Relaxed structures from a DFT study of a free-standing (100) film of 6 cation layers cut from antipolar orthorhombic (Pbca) ZrO2; indexed on a 10.1 × 5.3 × 5.1 Å cell, with 2 × (O replaced by NH) on each face per 27 Å² cell

They can include metastable forms, forms that only their symmetry keeps from distorting, and reference structures, such as a clean host or a free molecule. Many lattices were held, and may come from another functional. Learned potentials proposed many of the starting structures, and made any amorphous part.

A film (4 H, 4 N, 20 O and 12 Zr atoms), relaxed in r2SCAN+rVV10:
40
Lattice="5.0853 0 0 0 5.2627 0 0 0 30.6" pbc="T T F"
H 0.554 3.682 7.021
H 4.174 4.435 7.143
N 4.961 4.071 7.666
O 2.397 3.744 8.088
Zr 3.778 2.872 9.247
Zr 1.259 4.935 9.235
O 0.018 1.328 9.887
O 2.563 1.21 9.972
N 5.077 3.904 10.467
O 2.539 3.926 10.622
Zr 3.852 0.148 11.447
Zr 1.245 2.412 11.426
O 0.672 0.633 12.363
O 3.235 1.966 12.356
O 0.684 3.256 13.205
O 3.227 4.601 13.219
Zr 3.83 2.787 14.132
Zr 1.293 5.052 14.145
O 5.077 1.23 15.063
O 2.531 1.352 15.065
O 2.548 3.862 15.534
O 0.009 3.983 15.532
Zr 3.795 0.155 16.465
Zr 1.247 2.421 16.452
O 1.856 0.625 17.392
O 4.398 1.97 17.378
O 1.867 3.264 18.234
O 4.39 4.598 18.242
Zr 3.773 2.779 19.15
Zr 1.294 5.043 19.172
O 0.001 1.295 19.975
N 2.547 1.274 20.131
O 5.062 3.841 20.626
O 2.522 3.96 20.71
Zr 3.847 0.241 21.35
Zr 1.281 2.304 21.363
O 0.144 1.11 22.509
N 2.666 1.443 22.931
H 3.455 1.808 23.452
H 1.99 1.054 23.579

A film (4 H, 4 N, 20 O and 12 Zr atoms), relaxed in r2SCAN+rVV10:
40
Lattice="5.0853 0 0 0 5.2627 0 0 0 30.5" pbc="T T F"
H 3.04 4.08 6.991
H 1.611 3.283 7.151
N 2.39 3.683 7.661
O 4.914 4.064 7.945
Zr 3.862 2.878 9.177
Zr 1.151 4.93 9.167
O 0.021 1.332 9.833
O 2.552 1.209 9.896
O 2.533 3.917 10.405
N 5.084 3.9 10.526
Zr 3.81 0.153 11.363
Zr 1.272 2.413 11.389
O 0.642 0.656 12.311
O 3.223 1.982 12.292
O 3.183 4.595 13.117
O 0.687 3.256 13.178
Zr 3.82 2.799 14.073
Zr 1.273 5.067 14.081
O 5.059 1.244 15.007
O 2.519 1.365 14.999
O 2.539 3.88 15.467
O 5.076 4.002 15.475
Zr 3.779 0.172 16.409
Zr 1.233 2.44 16.385
O 1.839 0.644 17.329
O 4.383 1.989 17.318
O 1.851 3.283 18.168
O 4.372 4.617 18.185
Zr 3.756 2.795 19.089
Zr 1.277 5.061 19.109
O 5.07 1.311 19.914
N 2.53 1.29 20.069
O 5.044 3.857 20.565
O 2.502 3.976 20.648
Zr 3.829 0.256 21.289
Zr 1.262 2.32 21.302
O 0.118 1.135 22.449
N 2.641 1.444 22.871
H 3.424 1.808 23.402
H 1.955 1.057 23.509

A film (4 H, 4 N, 20 O and 12 Zr atoms), relaxed in r2SCAN+rVV10:
40
Lattice="5.0853 0 0 0 5.2627 0 0 0 30.6" pbc="T T F"
H 0.549 3.71 6.989
H 4.168 4.464 7.112
N 4.956 4.099 7.634
O 2.393 3.77 8.056
Zr 3.773 2.899 9.216
Zr 1.255 4.963 9.203
O 2.559 1.237 9.94
O 0.015 1.358 9.858
N 5.073 3.935 10.436
O 2.534 3.954 10.59
Zr 3.847 0.176 11.416
Zr 1.241 2.443 11.396
O 0.663 0.668 12.341
O 3.229 1.997 12.322
O 0.678 3.291 13.173
O 3.218 4.633 13.185
Zr 3.828 2.819 14.096
Zr 1.286 5.086 14.122
O 2.528 1.391 15.037
O 5.068 1.264 15.056
O 2.55 3.899 15.495
O 0.004 4.004 15.502
Zr 3.788 0.177 16.442
Zr 1.258 2.45 16.43
O 1.904 0.691 17.396
O 4.503 1.956 17.452
O 1.934 3.359 18.16
O 4.424 4.648 18.181
Zr 3.728 2.797 19.126
Zr 1.225 5.061 19.174
O 2.529 1.308 20.022
O 5.069 3.73 20.341
O 0.024 1.164 20.52
N 2.489 3.984 20.702
Zr 3.717 0.054 21.545
Zr 1.349 2.514 21.477
O 2.571 1.302 22.632
N 5.082 3.932 22.952
H 4.483 3.366 23.56
H 0.575 4.457 23.611
